Relaxed crystal structures

Ag2IrBr6 (P-31m), relaxed in vdW-DF3-opt2:
{"group": "P-31m", "cell": {"a": 6.856, "c": 5.883}, "sites": [["Ag", "2c", "1/3", "2/3", 0], ["Ir", "1a", 0, 0, 0], ["Br", "6k", 0.2972, 0, 0.2443]]}

IrOBr2 (Immm), relaxed in vdW-DF3-opt2:
{"group": "Immm", "cell": {"a": 3.75, "b": 3.786, "c": 11.666}, "sites": [["Ir", "2a", 0, 0, 0], ["O", "2b", 0.5, 0, 0], ["Br", "4j", 0, 0.5, 0.146]]}

Cs2AgBr4 (I4/mmm), relaxed in vdW-DF3-opt2:
{"group": "I4/mmm", "cell": {"a": 5.35, "c": 17.673}, "sites": [["Ag", "2a", 0, 0, 0], ["Cs", "4e", 0, 0, 0.3585], ["Br", "4c", 0, 0.5, 0], ["Br", "4e", 0, 0, 0.1566]]}

SrAgBr (P4/nmm), relaxed in vdW-DF3-opt2:
{"group": "P4/nmm", "origin": 2, "cell": {"a": 4.036, "c": 10.123}, "sites": [["Ag", "2a", 0.75, 0.25, 0], ["Sr", "2c", 0.25, 0.25, 0.2556], ["Br", "2c", 0.25, 0.25, 0.6124]]}

Y2IrBr2 (P63/mmc), relaxed in vdW-DF3-opt2:
{"group": "P6_3/mmc", "cell": {"a": 3.873, "c": 20.81}, "sites": [["Ir", "2c", "1/3", "2/3", 0.25], ["Y", "4e", 0, 0, 0.1674], ["Br", "4f", "1/3", "2/3", 0.5753]]}

AgBr4 (R-3m), relaxed in vdW-DF3-opt2:
{"group": "R-3m", "cell": {"a": 3.897, "c": 34.102}, "sites": [["Ag", "3a", 0, 0, 0], ["Br", "6c", 0, 0, 0.3801], ["Br", "6c", 0, 0, 0.4648]]}

AgI2Br2 (R-3m), relaxed in vdW-DF3-opt2:
{"group": "R-3m", "cell": {"a": 3.997, "c": 35.926}, "sites": [["Ag", "3a", 0, 0, 0], ["Br", "6c", 0, 0, 0.3768], ["I", "6c", 0, 0, 0.4613]]}

AgI2Br (Cmcm), relaxed in vdW-DF3-opt2:
{"group": "Cmcm", "cell": {"a": 4.609, "b": 26.817, "c": 4.428}, "sites": [["Ag", "4c", 0, 0.7474, 0.25], ["Br", "4c", 0, 0.191, 0.25], ["I", "4c", 0, 0.9322, 0.25], ["I", "4c", 0, 0.5682, 0.25]]}

AgBr3 (R-3m), relaxed in vdW-DF3-opt2:
{"group": "R-3m", "cell": {"a": 4.143, "c": 24.494}, "sites": [["Ag", "3a", 0, 0, 0], ["Br", "3b", 0, 0, 0.5], ["Br", "6c", 0, 0, 0.3943]]}

Ag2I3Br4 (R-3m), relaxed in vdW-DF3-opt2:
{"group": "R-3m", "cell": {"a": 4.073, "c": 61.657}, "sites": [["Ag", "6c", 0, 0, 0.262], ["I", "3a", 0, 0, 0], ["I", "6c", 0, 0, 0.4776], ["Br", "6c", 0, 0, 0.0445], ["Br", "6c", 0, 0, 0.4277]]}

AgBr8 (C2/m), relaxed in vdW-DF3-opt2:
{"group": "C2/m", "cell": {"a": 7.246, "b": 3.793, "c": 23.018, "beta": 122.86}, "sites": [["Ag", "2a", 0, 0, 0], ["Br", "4i", 0.7835, 0, 0.0816], ["Br", "4i", 0.6689, -0.5, 0.2116], ["Br", "4i", 0.5119, 0, 0.3232], ["Br", "4i", 0.4835, 0, 0.445]]}

AgBr2 (C2/m), relaxed in LDA:
{"group": "C2/m", "cell": {"a": 7.2, "b": 3.706, "c": 6.636, "beta": 120.88}, "sites": [["Ag", "2a", 0, 0, 0], ["Br", "4i", 0.5001, 0, 0.2655]]}

AgBr2 (C2/m), relaxed in vdW-DF3-opt2:
{"group": "C2/m", "cell": {"a": 7.404, "b": 3.765, "c": 6.831, "beta": 120.61}, "sites": [["Ag", "2a", 0, 0, 0], ["Br", "4i", 0.5022, 0, 0.2661]]}

AgBr2 (C2/m), relaxed in r2SCAN+D4:
{"group": "C2/m", "cell": {"a": 7.455, "b": 3.755, "c": 6.877, "beta": 120.21}, "sites": [["Ag", "2a", 0, 0, 0], ["Br", "4i", 0.5002, 0, 0.2618]]}

AgIBr (Cm), relaxed in LDA:
{"group": "Cm", "cell": {"a": 7.455, "b": 3.804, "c": 6.958, "beta": 120.98}, "sites": [["Ag", "2a", 0, 0, 0], ["Br", "2a", 0.501, 0, 0.2513], ["I", "2a", 0.5014, 0, 0.7225]]}

AgIBr (P-1), relaxed in LDA:
{"group": "P-1", "cell": {"a": 4.162, "b": 7.697, "c": 6.901, "alpha": 90.83, "beta": 116.8, "gamma": 62.17}, "sites": [["Ag", "1a", 0, 0, 0], ["Ag", "1c", 0, 0.5, 0], ["I", "2i", 0.0024, 0.2527, 0.2792], ["Br", "2i", -0.0117, 0.7584, 0.2469]]}

AgIBr (P-1), relaxed in vdW-DF3-opt2:
{"group": "P-1", "cell": {"a": 4.278, "b": 7.836, "c": 7.071, "alpha": 91.17, "beta": 116.72, "gamma": 62.26}, "sites": [["Ag", "1a", 0, 0, 0], ["Ag", "1c", 0, 0.5, 0], ["I", "2i", 0.0044, 0.2536, 0.28], ["Br", "2i", -0.0069, 0.7582, 0.2486]]}

AgBrCl (P-1), relaxed in LDA:
{"group": "P-1", "cell": {"a": 3.991, "b": 7.208, "c": 6.475, "alpha": 90.61, "beta": 117.77, "gamma": 63.06}, "sites": [["Ag", "1a", 0, 0, 0], ["Ag", "1c", 0, 0.5, 0], ["Br", "2i", 0.0042, 0.2512, 0.2799], ["Cl", "2i", -0.0113, 0.7562, 0.2471]]}
